Relaxed structures from a DFT study of interstitial Cl at the 1/2⟨110⟩ edge dislocation in Cu (Fm-3m)

They can include metastable forms and reference structures, such as a clean host or a free molecule. Learned potentials proposed many of the starting structures, and made any amorphous part.

The defect in the dipole's cell (ClCu744), relaxed in PBEsol with the first 498 atoms held:
745
Lattice="39.2928 0 0 0.0652 24.6673 2.1821 0 0 8.7284" pbc="T T T"
Cu 5.089 1.185 0.643
Cu 7.713 1.241 0.63
Cu 12.999 1.242 0.629
Cu 15.63 1.194 0.639
Cu 10.354 1.254 0.627
Cu 18.799 7.198 0.646
Cu 36.534 0.855 0.705
Cu 39.145 0.963 0.687
Cu 2.47 1.083 0.664
Cu 4.413 7.314 0.707
Cu 16.393 7.328 0.745
Cu 6.801 7.376 0.841
Cu 14.007 7.36 0.882
Cu 9.194 7.347 0.952
Cu 11.606 7.337 0.968
Cu 11.69 3.262 1.247
Cu 1.09 3.043 1.344
Cu 19.637 3.057 1.338
Cu 3.714 3.163 1.313
Cu 6.355 3.248 1.277
Cu 14.358 3.248 1.267
Cu 17.007 3.177 1.303
Cu 9.016 3.266 1.251
Cu 25.071 9.005 1.345
Cu 27.552 8.967 1.328
Cu 30.038 8.955 1.322
Cu 32.524 8.962 1.328
Cu 35.009 8.998 1.342
Cu 35.184 2.846 1.381
Cu 37.776 2.931 1.367
Cu 22.6 9.085 1.366
Cu 37.483 9.075 1.36
Cu 0.648 9.191 1.385
Cu 20.147 9.207 1.397
Cu 3.089 9.328 1.43
Cu 17.708 9.346 1.448
Cu 37.361 15.303 1.44
Cu 5.526 9.432 1.498
Cu 15.269 9.433 1.52
Cu 0.508 15.44 1.487
Cu 2.964 15.559 1.514
Cu 5.437 15.64 1.531
Cu 15.375 15.643 1.532
Cu 7.921 15.679 1.546
Cu 12.893 15.679 1.548
Cu 10.399 9.442 1.607
Cu 12.832 9.444 1.587
Cu 7.966 9.455 1.571
Cu 10.407 15.689 1.554
Cu 10.356 5.27 1.825
Cu 13.034 5.269 1.841
Cu 4.961 5.233 1.935
Cu 15.742 5.24 1.909
Cu 7.671 5.276 1.856
Cu 21.044 5.02 2.031
Cu 38.989 5.01 2.039
Cu 2.3 5.124 2.001
Cu 18.425 5.138 1.986
Cu 31.298 4.831 2.073
Cu 23.625 4.925 2.056
Cu 33.853 4.858 2.071
Cu 36.414 4.918 2.061
Cu 31.277 11.031 2.054
Cu 33.744 11.046 2.075
Cu 36.209 11.102 2.103
Cu 38.665 11.208 2.132
Cu 1.818 11.341 2.164
Cu 18.982 11.357 2.171
Cu 4.266 11.46 2.203
Cu 6.72 11.522 2.248
Cu 16.533 11.468 2.212
Cu 36.041 17.319 2.158
Cu 38.456 17.451 2.243
Cu 37.963 23.549 2.213
Cu 1.288 23.669 2.191
Cu 3.9 23.779 2.171
Cu 16.947 23.789 2.17
Cu 6.506 23.856 2.16
Cu 9.114 23.892 2.158
Cu 11.727 23.894 2.159
Cu 14.338 23.862 2.16
Cu 9.175 11.532 2.286
Cu 11.625 11.528 2.291
Cu 14.078 11.518 2.26
Cu 1.626 17.575 2.27
Cu 4.123 17.67 2.273
Cu 6.636 17.729 2.274
Cu 14.188 17.732 2.275
Cu 9.154 17.755 2.276
Cu 11.671 17.755 2.277
Cu 3.779 1.138 2.835
Cu 6.399 1.22 2.817
Cu 14.316 1.224 2.814
Cu 16.941 1.15 2.831
Cu 9.031 1.251 2.81
Cu 11.678 1.251 2.809
Cu 24.998 6.94 2.784
Cu 27.512 6.899 2.781
Cu 30.03 6.886 2.78
Cu 32.547 6.896 2.782
Cu 35.064 6.934 2.784
Cu 22.495 7.017 2.787
Cu 37.572 7.008 2.784
Cu 0.765 7.115 2.794
Cu 20.02 7.13 2.805
Cu 3.209 7.248 2.841
Cu 34.956 13.138 2.828
Cu 35.231 0.814 2.894
Cu 37.838 0.906 2.879
Cu 1.16 1.023 2.858
Cu 17.591 7.269 2.869
Cu 37.408 13.226 2.871
Cu 0.561 13.357 2.907
Cu 3.01 13.484 2.937
Cu 17.794 13.494 2.938
Cu 5.608 7.36 2.953
Cu 15.2 7.36 2.996
Cu 5.47 13.57 2.965
Cu 7.936 13.607 2.993
Cu 10.403 13.612 3.007
Cu 12.869 13.604 2.997
Cu 15.334 13.572 2.97
Cu 0.148 19.567 3.039
Cu 2.738 19.674 3.008
Cu 5.306 19.753 2.991
Cu 7.864 19.8 2.985
Cu 10.417 19.815 2.985
Cu 12.971 19.803 2.987
Cu 15.529 19.76 2.993
Cu 12.81 7.347 3.118
Cu 7.995 7.365 3.088
Cu 36.807 19.45 3.092
Cu 10.399 7.336 3.155
Cu 7.683 3.263 3.444
Cu 10.353 3.264 3.428
Cu 13.026 3.259 3.437
Cu 39.077 2.984 3.539
Cu 2.4 3.104 3.512
Cu 18.324 3.12 3.504
Cu 5.032 3.214 3.477
Cu 15.685 3.222 3.467
Cu 23.833 9.04 3.537
Cu 26.311 8.982 3.518
Cu 28.795 8.958 3.506
Cu 31.281 8.956 3.506
Cu 33.767 8.975 3.517
Cu 36.248 9.031 3.533
Cu 33.891 2.817 3.567
Cu 36.479 2.884 3.558
Cu 21.371 9.142 3.562
Cu 38.715 9.129 3.553
Cu 1.87 9.259 3.587
Cu 18.926 9.278 3.602
Cu 4.307 9.389 3.643
Cu 36.143 15.245 3.589
Cu 38.58 15.371 3.648
Cu 14.05 9.445 3.74
Cu 16.489 9.4 3.664
Cu 6.747 9.452 3.719
Cu 1.733 15.503 3.684
Cu 4.199 15.605 3.705
Cu 16.613 15.611 3.704
Cu 6.678 15.664 3.721
Cu 9.164 15.687 3.733
Cu 11.65 15.686 3.735
Cu 14.135 15.665 3.723
Cu 38.032 21.527 3.731
Cu 1.356 21.648 3.703
Cu 3.956 21.751 3.683
Cu 6.545 21.821 3.673
Cu 14.296 21.827 3.674
Cu 9.128 21.856 3.671
Cu 11.711 21.858 3.672
Cu 9.183 9.448 3.778
Cu 11.615 9.441 3.786
Cu 9.018 5.274 4.016
Cu 11.693 5.269 4.009
Cu 17.093 5.196 4.133
Cu 6.315 5.265 4.074
Cu 14.385 5.262 4.051
Cu 35.132 4.884 4.25
Cu 22.338 4.968 4.228
Cu 37.699 4.961 4.234
Cu 0.993 5.065 4.204
Cu 19.741 5.077 4.194
Cu 3.622 5.183 4.154
Cu 32.511 11.035 4.245
Cu 30.021 4.828 4.255
Cu 32.575 4.841 4.255
Cu 34.978 11.068 4.271
Cu 37.438 11.149 4.3
Cu 0.595 11.273 4.329
Cu 20.205 11.288 4.336
Cu 5.203 23.822 4.347
Cu 15.642 23.831 4.346
Cu 7.809 23.879 4.34
Cu 10.42 23.897 4.341
Cu 13.033 23.882 4.341
Cu 3.041 11.406 4.365
Cu 17.758 11.419 4.373
Cu 5.492 11.499 4.407
Cu 15.305 11.501 4.418
Cu 37.243 17.382 4.391
Cu 0.389 17.517 4.444
Cu 36.653 23.495 4.406
Cu 39.272 23.609 4.384
Cu 2.595 23.727 4.363
Cu 7.948 11.531 4.452
Cu 10.4 11.53 4.475
Cu 12.851 11.526 4.461
Cu 2.872 17.626 4.455
Cu 5.379 17.704 4.455
Cu 7.895 17.745 4.457
Cu 12.93 17.747 4.459
Cu 15.445 17.709 4.456
Cu 10.413 17.758 4.459
Cu 2.47 1.083 5.029
Cu 5.089 1.185 5.007
Cu 7.713 1.241 4.994
Cu 12.999 1.242 4.993
Cu 15.63 1.194 5.003
Cu 10.354 1.254 4.991
Cu 26.254 6.915 4.964
Cu 28.771 6.889 4.962
Cu 31.288 6.888 4.963
Cu 33.806 6.911 4.966
Cu 23.744 6.974 4.967
Cu 36.32 6.966 4.966
Cu 21.253 7.069 4.975
Cu 38.819 7.058 4.969
Cu 1.993 7.179 4.992
Cu 18.799 7.198 5.011
Cu 36.183 13.174 5.033
Cu 36.534 0.855 5.07
Cu 39.145 0.963 5.051
Cu 4.413 7.314 5.071
Cu 16.393 7.328 5.109
Cu 38.631 13.289 5.072
Cu 1.784 13.423 5.105
Cu 4.239 13.533 5.133
Cu 16.565 13.54 5.136
Cu 6.801 7.376 5.206
Cu 14.007 7.36 5.246
Cu 6.703 13.594 5.162
Cu 9.17 13.612 5.185
Cu 11.636 13.61 5.187
Cu 14.101 13.593 5.167
Cu 38.132 19.508 5.243
Cu 1.447 19.623 5.204
Cu 4.023 19.717 5.18
Cu 6.586 19.781 5.169
Cu 9.141 19.811 5.166
Cu 11.694 19.812 5.167
Cu 14.249 19.785 5.171
Cu 9.194 7.347 5.316
Cu 11.606 7.337 5.332
Cu 6.355 3.248 5.641
Cu 14.358 3.248 5.632
Cu 9.016 3.266 5.615
Cu 11.69 3.262 5.612
Cu 35.184 2.846 5.746
Cu 37.776 2.931 5.731
Cu 1.09 3.043 5.708
Cu 19.637 3.057 5.702
Cu 3.714 3.163 5.677
Cu 17.007 3.177 5.668
Cu 25.071 9.005 5.709
Cu 27.552 8.967 5.693
Cu 30.038 8.955 5.686
Cu 32.524 8.962 5.692
Cu 35.009 8.998 5.707
Cu 22.6 9.085 5.73
Cu 37.483 9.075 5.724
Cu 0.648 9.191 5.75
Cu 20.147 9.207 5.761
Cu 3.089 9.328 5.794
Cu 17.708 9.346 5.812
Cu 37.361 15.303 5.804
Cu 5.526 9.432 5.862
Cu 15.269 9.433 5.884
Cu 7.966 9.455 5.936
Cu 0.508 15.44 5.851
Cu 2.964 15.559 5.878
Cu 5.437 15.64 5.896
Cu 15.375 15.643 5.896
Cu 7.921 15.679 5.91
Cu 10.407 15.689 5.918
Cu 12.893 15.679 5.912
Cu 36.717 21.469 5.93
Cu 39.343 21.589 5.898
Cu 2.658 21.703 5.874
Cu 5.251 21.791 5.859
Cu 7.837 21.843 5.854
Cu 13.003 21.847 5.855
Cu 15.589 21.798 5.86
Cu 10.42 21.861 5.854
Cu 10.399 9.442 5.971
Cu 12.832 9.444 5.951
Cu 7.671 5.276 6.22
Cu 10.356 5.27 6.189
Cu 13.034 5.268 6.205
Cu 18.425 5.138 6.35
Cu 4.961 5.233 6.299
Cu 15.742 5.24 6.273
Cu 31.298 4.831 6.437
Cu 23.625 4.925 6.421
Cu 33.853 4.858 6.435
Cu 36.414 4.918 6.425
Cu 21.044 5.02 6.395
Cu 38.989 5.01 6.403
Cu 2.3 5.124 6.365
Cu 31.277 11.031 6.418
Cu 33.744 11.046 6.439
Cu 36.209 11.102 6.468
Cu 38.665 11.208 6.496
Cu 1.818 11.341 6.528
Cu 18.982 11.357 6.535
Cu 36.041 17.319 6.522
Cu 3.9 23.779 6.536
Cu 16.947 23.789 6.534
Cu 6.506 23.856 6.524
Cu 9.114 23.892 6.523
Cu 11.727 23.894 6.523
Cu 14.338 23.862 6.525
Cu 4.266 11.46 6.567
Cu 6.72 11.522 6.612
Cu 9.175 11.532 6.65
Cu 14.078 11.518 6.624
Cu 16.533 11.468 6.577
Cu 38.456 17.451 6.607
Cu 1.626 17.575 6.634
Cu 4.123 17.67 6.637
Cu 6.636 17.729 6.638
Cu 14.188 17.732 6.639
Cu 9.154 17.755 6.641
Cu 11.671 17.755 6.642
Cu 37.963 23.549 6.577
Cu 1.288 23.669 6.555
Cu 11.625 11.528 6.655
Cu 24.998 6.94 7.148
Cu 27.512 6.899 7.145
Cu 30.03 6.886 7.144
Cu 32.547 6.896 7.146
Cu 35.064 6.934 7.148
Cu 37.572 7.008 7.148
Cu 37.838 0.906 7.243
Cu 1.16 1.023 7.222
Cu 3.779 1.138 7.199
Cu 6.399 1.22 7.181
Cu 14.316 1.224 7.178
Cu 16.941 1.15 7.195
Cu 9.031 1.251 7.173
Cu 11.678 1.251 7.173
Cu 22.495 7.017 7.151
Cu 0.765 7.115 7.157
Cu 20.02 7.13 7.168
Cu 3.209 7.248 7.204
Cu 17.591 7.269 7.233
Cu 34.956 13.138 7.192
Cu 37.408 13.226 7.235
Cu 35.231 0.814 7.258
Cu 5.608 7.36 7.316
Cu 0.561 13.357 7.271
Cu 3.01 13.484 7.302
Cu 17.794 13.494 7.303
Cu 5.47 13.57 7.33
Cu 15.334 13.572 7.334
Cu 7.864 19.8 7.349
Cu 10.417 19.815 7.349
Cu 15.2 7.36 7.36
Cu 7.936 13.607 7.357
Cu 10.403 13.612 7.371
Cu 12.869 13.604 7.362
Cu 0.148 19.567 7.403
Cu 2.738 19.674 7.372
Cu 5.306 19.753 7.355
Cu 12.971 19.803 7.351
Cu 15.529 19.76 7.357
Cu 10.399 7.336 7.519
Cu 12.809 7.347 7.482
Cu 7.995 7.365 7.452
Cu 36.807 19.45 7.456
Cu 5.032 3.214 7.841
Cu 15.685 3.222 7.83
Cu 7.683 3.263 7.808
Cu 10.353 3.264 7.792
Cu 13.026 3.259 7.801
Cu 33.891 2.817 7.931
Cu 36.479 2.884 7.921
Cu 39.077 2.984 7.902
Cu 2.4 3.104 7.875
Cu 18.324 3.12 7.868
Cu 23.833 9.04 7.901
Cu 26.311 8.982 7.882
Cu 28.795 8.958 7.869
Cu 31.281 8.956 7.869
Cu 33.767 8.975 7.881
Cu 36.248 9.031 7.896
Cu 21.371 9.142 7.926
Cu 38.715 9.129 7.917
Cu 1.87 9.259 7.951
Cu 18.926 9.278 7.965
Cu 4.307 9.389 8.007
Cu 16.489 9.4 8.028
Cu 36.143 15.245 7.954
Cu 38.58 15.371 8.013
Cu 1.733 15.503 8.049
Cu 3.956 21.751 8.048
Cu 6.545 21.821 8.037
Cu 14.296 21.827 8.038
Cu 9.128 21.856 8.036
Cu 11.711 21.858 8.036
Cu 9.183 9.448 8.142
Cu 14.05 9.445 8.104
Cu 6.747 9.452 8.083
Cu 4.199 15.605 8.07
Cu 16.613 15.611 8.069
Cu 6.678 15.664 8.086
Cu 9.164 15.687 8.098
Cu 11.65 15.686 8.099
Cu 14.135 15.665 8.088
Cu 38.032 21.527 8.095
Cu 1.356 21.648 8.067
Cu 11.615 9.441 8.15
Cu 6.315 5.265 8.438
Cu 9.018 5.274 8.38
Cu 11.693 5.269 8.373
Cu 14.385 5.262 8.414
Cu 3.622 5.183 8.518
Cu 17.093 5.196 8.497
Cu 30.021 4.828 8.618
Cu 32.575 4.841 8.619
Cu 35.132 4.884 8.613
Cu 22.338 4.968 8.592
Cu 37.699 4.961 8.597
Cu 0.993 5.065 8.568
Cu 19.741 5.077 8.558
Cu 32.511 11.035 8.608
Cu 34.978 11.068 8.635
Cu 37.438 11.149 8.663
Cu 0.595 11.273 8.693
Cu 20.205 11.288 8.699
Cu 3.041 11.406 8.729
Cu 17.758 11.419 8.737
Cu 39.272 23.609 8.749
Cu 2.595 23.727 8.727
Cu 5.203 23.822 8.711
Cu 15.642 23.831 8.711
Cu 7.809 23.879 8.705
Cu 10.42 23.897 8.706
Cu 13.033 23.882 8.706
Cu 5.492 11.499 8.771
Cu 7.948 11.531 8.816
Cu 10.4 11.53 8.839
Cu 12.851 11.526 8.825
Cu 15.305 11.501 8.782
Cu 37.243 17.382 8.756
Cu 0.389 17.517 8.809
Cu 2.872 17.626 8.82
Cu 5.379 17.704 8.82
Cu 7.895 17.745 8.822
Cu 12.93 17.747 8.823
Cu 15.445 17.709 8.821
Cu 10.413 17.758 8.824
Cu 36.653 23.495 8.771
Cu 26.254 6.915 9.328
Cu 28.771 6.889 9.326
Cu 31.288 6.888 9.327
Cu 33.806 6.911 9.329
Cu 23.744 6.974 9.331
Cu 36.32 6.966 9.33
Cu 21.253 7.069 9.338
Cu 38.819 7.058 9.332
Cu 1.993 7.179 9.356
Cu 36.183 13.174 9.398
Cu 38.631 13.289 9.437
Cu 1.784 13.423 9.47
Cu 4.239 13.533 9.498
Cu 16.565 13.54 9.501
Cu 6.703 13.594 9.527
Cu 9.17 13.612 9.549
Cu 14.101 13.593 9.532
Cu 4.023 19.717 9.545
Cu 6.586 19.781 9.534
Cu 9.141 19.811 9.531
Cu 11.694 19.812 9.532
Cu 14.249 19.785 9.536
Cu 11.636 13.61 9.552
Cu 38.132 19.508 9.608
Cu 1.447 19.623 9.568
Cu 2.658 21.703 10.239
Cu 5.251 21.791 10.224
Cu 7.837 21.843 10.218
Cu 13.003 21.847 10.22
Cu 15.589 21.798 10.224
Cu 10.42 21.861 10.219
Cu 36.717 21.469 10.295
Cu 39.343 21.589 10.263
Cu 26.102 0.791 0.677
Cu 28.726 0.767 0.697
Cu 31.34 0.772 0.717
Cu 33.94 0.794 0.719
Cu 23.486 0.876 0.674
Cu 20.866 0.992 0.671
Cu 18.245 1.104 0.658
Cu 27.433 2.802 1.371
Cu 30.018 2.791 1.379
Cu 32.604 2.807 1.386
Cu 22.253 2.946 1.352
Cu 24.85 2.854 1.365
Cu 25.187 15.208 1.39
Cu 34.928 15.201 1.38
Cu 22.745 15.315 1.434
Cu 20.301 15.449 1.467
Cu 17.844 15.562 1.502
Cu 28.913 17.194 2.04
Cu 31.295 17.254 2.005
Cu 28.744 4.835 2.07
Cu 26.189 4.863 2.065
Cu 26.344 11.047 2.084
Cu 28.809 11.024 2.061
Cu 23.882 11.112 2.11
Cu 21.428 11.221 2.138
Cu 26.474 17.237 2.072
Cu 33.668 17.251 2.071
Cu 24.075 17.329 2.165
Cu 21.625 17.462 2.194
Cu 19.163 17.578 2.231
Cu 27.5 23.432 2.215
Cu 30.143 23.423 2.245
Cu 24.776 23.482 2.177
Cu 35.36 23.461 2.24
Cu 22.147 23.593 2.181
Cu 19.54 23.703 2.179
Cu 16.683 17.67 2.259
Cu 32.758 23.422 2.256
Cu 19.558 1.046 2.848
Cu 25.144 13.145 2.84
Cu 27.598 13.101 2.805
Cu 30.052 13.089 2.785
Cu 32.504 13.1 2.795
Cu 24.802 0.809 2.852
Cu 27.403 0.751 2.859
Cu 30.027 0.756 2.889
Cu 32.638 0.776 2.902
Cu 22.18 0.926 2.853
Cu 22.692 13.237 2.873
Cu 20.245 13.369 2.903
Cu 23.081 19.471 2.913
Cu 20.558 19.584 2.96
Cu 18.043 19.685 2.979
Cu 34.17 19.372 3.177
Cu 26.17 19.375 3.337
Cu 31.532 19.353 3.271
Cu 28.956 19.35 3.441
Cu 26.142 2.814 3.548
Cu 23.557 2.891 3.538
Cu 20.948 3.001 3.527
Cu 28.848 15.162 3.511
Cu 31.278 15.167 3.496
Cu 33.71 15.177 3.535
Cu 28.721 2.785 3.553
Cu 31.308 2.792 3.564
Cu 26.41 15.179 3.552
Cu 23.964 15.251 3.598
Cu 21.521 15.381 3.629
Cu 19.073 15.507 3.666
Cu 24.662 21.42 3.666
Cu 22.036 21.565 3.679
Cu 19.444 21.676 3.684
Cu 16.87 21.767 3.682
Cu 27.525 21.371 3.793
Cu 30.2 21.399 3.821
Cu 32.814 21.389 3.81
Cu 35.423 21.43 3.772
Cu 27.467 4.842 4.248
Cu 24.91 4.888 4.242
Cu 30.045 11.017 4.238
Cu 27.667 17.292 4.197
Cu 30.094 17.255 4.192
Cu 32.479 17.252 4.213
Cu 27.578 11.03 4.252
Cu 25.112 11.072 4.277
Cu 22.653 11.157 4.304
Cu 25.273 17.268 4.3
Cu 34.854 17.272 4.301
Cu 22.836 17.389 4.344
Cu 26.121 23.399 4.331
Cu 20.391 17.518 4.394
Cu 17.924 17.628 4.426
Cu 28.809 23.402 4.403
Cu 31.448 23.413 4.436
Cu 34.057 23.432 4.434
Cu 23.473 23.516 4.356
Cu 20.848 23.64 4.362
Cu 18.241 23.75 4.358
Cu 26.102 0.778 5.046
Cu 23.494 0.868 5.031
Cu 20.871 0.985 5.031
Cu 18.248 1.102 5.021
Cu 26.373 13.107 5.003
Cu 28.83 13.087 4.973
Cu 31.278 13.097 4.967
Cu 33.731 13.112 4.993
Cu 23.915 13.173 5.038
Cu 24.287 19.391 4.963
Cu 28.707 0.747 5.051
Cu 31.328 0.759 5.077
Cu 33.936 0.792 5.083
Cu 21.466 13.298 5.069
Cu 19.019 13.432 5.102
Cu 21.804 19.518 5.112
Cu 19.3 19.634 5.15
Cu 16.78 19.725 5.167
Cu 35.498 19.403 5.309
Cu 32.843 19.359 5.404
Cu 30.225 19.35 5.506
Cu 27.529 19.357 5.527
Cu 27.433 2.799 5.734
Cu 30.013 2.785 5.739
Cu 32.599 2.803 5.748
Cu 22.255 2.945 5.714
Cu 24.851 2.853 5.726
Cu 25.184 15.186 5.748
Cu 27.639 15.16 5.69
Cu 30.065 15.173 5.679
Cu 32.494 15.169 5.694
Cu 34.927 15.202 5.744
Cu 22.737 15.305 5.791
Cu 20.296 15.444 5.83
Cu 26.037 21.375 5.817
Cu 23.35 21.489 5.838
Cu 17.842 15.56 5.866
Cu 28.855 21.372 5.949
Cu 20.74 21.618 5.862
Cu 18.159 21.722 5.864
Cu 31.5 21.388 6.002
Cu 34.117 21.401 5.975
Cu 28.743 4.835 6.433
Cu 26.189 4.864 6.428
Cu 26.345 11.044 6.447
Cu 28.81 11.023 6.426
Cu 26.493 17.187 6.429
Cu 28.872 17.288 6.358
Cu 31.281 17.257 6.373
Cu 33.662 17.253 6.435
Cu 23.882 11.106 6.474
Cu 21.428 11.218 6.501
Cu 24.042 17.3 6.487
Cu 27.436 23.393 6.526
Cu 24.809 23.454 6.524
Cu 22.163 23.576 6.539
Cu 19.546 23.696 6.541
Cu 21.61 17.452 6.556
Cu 19.156 17.575 6.593
Cu 16.681 17.669 6.622
Cu 30.118 23.398 6.602
Cu 32.751 23.416 6.618
Cu 35.359 23.46 6.605
Cu 25.452 19.266 6.922
Cu 30.053 13.095 7.148
Cu 24.799 0.827 7.22
Cu 27.403 0.766 7.232
Cu 22.179 0.932 7.216
Cu 19.558 1.047 7.211
Cu 25.144 13.134 7.204
Cu 27.6 13.1 7.167
Cu 32.503 13.103 7.159
Cu 22.689 13.228 7.235
Cu 30.028 0.763 7.25
Cu 32.636 0.775 7.264
Cu 20.245 13.366 7.268
Cu 23.03 19.454 7.261
Cu 20.544 19.579 7.316
Cu 18.039 19.684 7.342
Cu 34.174 19.374 7.537
Cu 31.548 19.357 7.621
Cu 28.948 19.353 7.668
Cu 26.142 2.825 7.912
Cu 28.723 2.792 7.919
Cu 31.309 2.794 7.927
Cu 23.554 2.897 7.904
Cu 20.948 3.002 7.891
Cu 23.955 15.233 7.95
Cu 26.41 15.166 7.91
Cu 28.851 15.17 7.857
Cu 31.277 15.176 7.863
Cu 33.709 15.179 7.899
Cu 21.519 15.377 7.996
Cu 19.073 15.506 8.031
Cu 24.568 21.48 7.99
Cu 27.592 21.482 8.034
Cu 22.023 21.563 8.045
Cu 19.447 21.675 8.048
Cu 16.871 21.767 8.045
Cu 35.421 21.431 8.136
Cu 30.179 21.39 8.183
Cu 32.808 21.39 8.174
Cu 30.073 17.282 8.542
Cu 27.467 4.845 8.614
Cu 24.91 4.891 8.607
Cu 27.577 11.031 8.617
Cu 30.044 11.021 8.602
Cu 25.112 11.07 8.643
Cu 25.246 17.225 8.639
Cu 27.683 17.229 8.585
Cu 32.471 17.255 8.577
Cu 22.654 11.16 8.67
Cu 34.851 17.274 8.663
Cu 22.828 17.377 8.716
Cu 26.118 23.401 8.735
Cu 23.469 23.536 8.725
Cu 20.848 23.643 8.724
Cu 18.242 23.75 8.72
Cu 20.385 17.518 8.759
Cu 17.922 17.628 8.791
Cu 28.807 23.424 8.779
Cu 31.444 23.41 8.795
Cu 34.055 23.432 8.796
Cl 26.242 19.846 8.888
Cu 28.825 13.093 9.334
Cu 31.28 13.092 9.33
Cu 26.37 13.109 9.369
Cu 33.732 13.111 9.356
Cu 23.918 13.182 9.404
Cu 21.469 13.301 9.435
Cu 19.021 13.433 9.468
Cu 24.141 19.337 9.484
Cu 21.766 19.532 9.489
Cu 19.292 19.638 9.517
Cu 16.779 19.726 9.532
Cu 35.5 19.403 9.673
Cu 30.293 19.364 9.834
Cu 32.859 19.36 9.769
Cu 30.07 15.155 10.036
Cu 27.63 15.158 10.066
Cu 32.498 15.166 10.056
Cu 27.895 19.216 10.117
Cu 23.335 21.528 10.227
Cu 20.727 21.632 10.235
Cu 18.154 21.724 10.229
Cu 34.121 21.403 10.339
Cu 28.884 21.416 10.368
Cu 31.512 21.399 10.37
Cu 26.129 21.502 10.453
